Relaxed structures: P63/mmc TaS2(0001) on P63/mmc MoTe2(0001)

13 cells of TaS2(0001) on 12 of MoTe2(0001), with [7-5-20] along [1-100]; the film is strained by +2.5% and +2.5% in the plane and −1.8% along its normal. The learned potential PET-MAD placed the film on the substrate, for up to three pairs of terminations. DFT then relaxed up to 6 Å on each side of the interface, with the rest of the substrate held and the rest of the film rigid, and the same atoms of each slab alone.

The strained slab of P63/mmc TaS2(0001) alone (52 S and 26 Ta atoms), relaxed in r2SCAN+rVV10:
78
Lattice="0 12.2831 0 -10.6375 -6.1415 0 0 0 22.4" pbc="T T F"
S -7.39 -1.171 6.65
S -4.117 -0.226 6.65
S -0.843 0.718 6.65
S -9.844 1.191 6.65
S -6.572 2.136 6.65
S -3.298 3.08 6.65
S -0.025 4.025 6.65
S -9.026 4.498 6.65
S -2.48 6.387 6.65
S -4.935 8.749 6.65
S -1.662 9.695 6.65
S -8.208 -4.478 6.65
S -5.753 5.443 6.65
Ta -10.125 -4.008 8.183
Ta -6.852 -3.063 8.183
Ta -9.307 -0.701 8.183
Ta -6.033 0.244 8.183
Ta -2.761 1.189 8.183
Ta -8.489 2.607 8.183
Ta -5.216 3.551 8.183
Ta -1.942 4.496 8.183
Ta -7.67 5.913 8.183
Ta -4.397 6.858 8.183
Ta -1.124 7.803 8.183
Ta -3.579 10.165 8.183
Ta -0.306 11.11 8.183
S -8.21 -4.481 9.709
S -7.391 -1.174 9.708
S -4.118 -0.23 9.709
S -0.845 0.715 9.709
S -9.846 1.188 9.709
S -6.573 2.132 9.708
S -3.3 3.077 9.709
S -0.027 4.022 9.709
S -9.028 4.495 9.709
S -5.755 5.44 9.708
S -2.481 6.384 9.709
S -4.936 8.746 9.709
S -1.664 9.691 9.708
S -8.764 -2.574 12.693
S -5.49 -1.629 12.693
S -2.217 -0.684 12.693
S -7.945 0.733 12.693
S -4.672 1.678 12.693
S -1.399 2.623 12.693
S -10.4 3.095 12.693
S -7.127 4.04 12.693
S -3.854 4.985 12.693
S -0.581 5.93 12.693
S -9.582 6.402 12.693
S -6.309 7.347 12.693
S -3.036 8.292 12.693
Ta -10.124 -3.993 14.211
Ta -6.851 -3.048 14.211
Ta -9.306 -0.686 14.211
Ta -6.033 0.259 14.211
Ta -2.76 1.204 14.211
Ta -8.488 2.621 14.211
Ta -5.215 3.566 14.211
Ta -1.942 4.511 14.211
Ta -7.67 5.928 14.211
Ta -4.396 6.873 14.211
Ta -1.123 7.818 14.211
Ta -3.578 10.18 14.211
Ta -0.305 11.125 14.211
S -8.758 -2.573 15.744
S -5.486 -1.628 15.744
S -2.212 -0.683 15.744
S -7.94 0.734 15.744
S -4.667 1.679 15.744
S -1.394 2.623 15.744
S -10.395 3.096 15.744
S -7.122 4.041 15.744
S -3.849 4.986 15.744
S -0.576 5.931 15.744
S -9.577 6.403 15.744
S -6.304 7.348 15.744
S -3.031 8.293 15.744
